Relaxed surfaces of Ni2Pd4AgAu3 (C2/m)

Miller indices refer to the conventional cell with roughly a = 8.0 Å, b = 8.0 Å, c = 9.7 Å, beta = 101.9°. A slab's termination, or an adsorbate's site, needn't be the most stable one. Unless it was free, the lattice is the bulk crystal's, which may come from another functional.

A (001) slab (2 Ag, 6 Au, 4 Ni and 8 Pd atoms, net moment 5.6 μB), relaxed in RPBE:
20
Lattice="5.7761 0 0 -0.0017 5.7761 0 0 0 21.8303" pbc="T T F"
Ag 0 0 7.179
Au 2.887 2.888 7.239
Au 2.888 0 7.263
Au -0.001 2.888 7.263
Pd 1.44 1.44 9.291
Pd 4.335 1.44 9.291
Pd 1.439 4.336 9.291
Pd 4.334 4.336 9.291
Ni 0 0 10.915
Ni 2.888 0 10.915
Ni -0.001 2.888 10.915
Ni 2.887 2.888 10.915
Pd 1.44 1.44 12.539
Pd 4.335 1.44 12.539
Pd 1.439 4.336 12.539
Pd 4.335 4.336 12.539
Au 2.888 0 14.568
Au -0.001 2.888 14.568
Au 2.887 2.888 14.592
Ag 0 0 14.651

A (001) slab with O added as an adsorbate (4 Ag, 12 Au, 8 Ni, 1 O and 16 Pd atoms, net moment 10.9 μB), relaxed in RPBE with the first 24 atoms held:
41
Lattice="5.7743 5.7761 0 -5.7778 5.7761 0 0 0 21.8303" pbc="T T F"
Ag 0 0 5.929
Ag -0.002 5.776 5.929
Au -2.889 2.888 5.989
Au -0.001 2.888 6.013
Au 2.887 2.888 5.989
Au -2.89 5.776 6.013
Au 2.886 5.776 6.013
Au -0.003 8.664 6.013
Pd -1.441 1.44 8.041
Pd 1.44 1.44 8.041
Pd -4.337 4.336 8.041
Pd -1.442 4.336 8.041
Pd 1.439 4.336 8.041
Pd 4.334 4.336 8.041
Pd -1.443 7.216 8.041
Pd 1.438 7.216 8.041
Ni 0 0 9.665
Ni -2.889 2.888 9.665
Ni -0.001 2.888 9.665
Ni 2.887 2.888 9.665
Ni -2.89 5.776 9.665
Ni -0.002 5.776 9.665
Ni 2.886 5.776 9.665
Ni -0.003 8.664 9.665
Pd -1.444 1.452 11.294
Pd 1.43 1.457 11.289
Pd -1.445 4.324 11.294
Pd 1.429 4.319 11.29
Pd 4.336 4.342 11.272
Pd -1.44 7.21 11.272
Pd 1.446 7.23 11.295
Pd 1.446 10.098 11.296
Au 2.864 5.742 13.292
Au -2.912 5.81 13.292
Au -2.843 8.664 13.321
Au -0.026 8.665 13.301
Au 0.132 2.889 13.41
Ag -0.013 5.798 13.394
Ag -0.015 11.531 13.395
Au 2.752 8.664 13.47
O -1.407 2.876 14.741

A (001) slab with O2H added as an adsorbate (4 Ag, 12 Au, 1 H, 8 Ni, 2 O and 16 Pd atoms, net moment 10.9 μB), relaxed in RPBE with the first 24 atoms held:
43
Lattice="5.7743 5.7761 0 -5.7778 5.7761 0 0 0 21.8303" pbc="T T F"
Ag 0 0 5.929
Ag -0.002 5.776 5.929
Au -2.889 2.888 5.989
Au -0.001 2.888 6.013
Au 2.887 2.888 5.989
Au -2.89 5.776 6.013
Au 2.886 5.776 6.013
Au -0.003 8.664 6.013
Pd -1.441 1.44 8.041
Pd 1.44 1.44 8.041
Pd -4.337 4.336 8.041
Pd -1.442 4.336 8.041
Pd 1.439 4.336 8.041
Pd 4.334 4.336 8.041
Pd -1.443 7.216 8.041
Pd 1.438 7.216 8.041
Ni 0 0 9.665
Ni -2.889 2.888 9.665
Ni -0.001 2.888 9.665
Ni 2.887 2.888 9.665
Ni -2.89 5.776 9.665
Ni -0.002 5.776 9.665
Ni 2.886 5.776 9.665
Ni -0.003 8.664 9.665
Pd -1.432 1.442 11.29
Pd 1.431 1.443 11.293
Pd -4.347 4.348 11.287
Pd -1.421 4.321 11.293
Pd 1.416 4.316 11.301
Pd 4.344 4.347 11.285
Pd -1.443 7.215 11.273
Pd 1.44 7.214 11.273
Au -2.867 5.775 13.288
Au 2.868 5.775 13.29
Au 0 8.65 13.309
Au -2.854 8.67 13.314
Au 2.855 8.67 13.309
Au 0.012 2.954 13.39
Ag 0 5.804 13.397
Ag 0.002 11.492 13.473
O -0.243 1.579 15.171
O 0.879 1.569 16.111
H 0.563 2.226 16.763

A (001) slab with O2H added as an adsorbate (4 Ag, 12 Au, 1 H, 8 Ni, 2 O and 16 Pd atoms, net moment 10.8 μB), relaxed in RPBE with the first 24 atoms held:
43
Lattice="5.7743 5.7761 0 -5.7778 5.7761 0 0 0 21.8303" pbc="T T F"
Ag 0 0 5.929
Ag -0.002 5.776 5.929
Au -2.889 2.888 5.989
Au -0.001 2.888 6.013
Au 2.887 2.888 5.989
Au -2.89 5.776 6.013
Au 2.886 5.776 6.013
Au -0.003 8.664 6.013
Pd -1.441 1.44 8.041
Pd 1.44 1.44 8.041
Pd -4.337 4.336 8.041
Pd -1.442 4.336 8.041
Pd 1.439 4.336 8.041
Pd 4.334 4.336 8.041
Pd -1.443 7.216 8.041
Pd 1.438 7.216 8.041
Ni 0 0 9.665
Ni -2.889 2.888 9.665
Ni -0.001 2.888 9.665
Ni 2.887 2.888 9.665
Ni -2.89 5.776 9.665
Ni -0.002 5.776 9.665
Ni 2.886 5.776 9.665
Ni -0.003 8.664 9.665
Pd -1.426 1.458 11.292
Pd 1.439 1.455 11.298
Pd -4.339 4.343 11.271
Pd -1.431 4.317 11.284
Pd 1.44 4.322 11.293
Pd -1.452 7.23 11.292
Pd 1.438 7.209 11.269
Pd -1.45 10.099 11.29
Au -2.881 5.75 13.286
Au 2.893 5.793 13.287
Au 0.032 8.662 13.313
Au 2.836 8.66 13.329
Au -0.118 2.888 13.38
Ag 0 5.793 13.381
Au -2.777 8.655 13.403
Ag -0.002 11.533 13.39
O 1.37 3.081 15.088
O 1.338 1.929 16.014
H 0.966 2.371 16.802
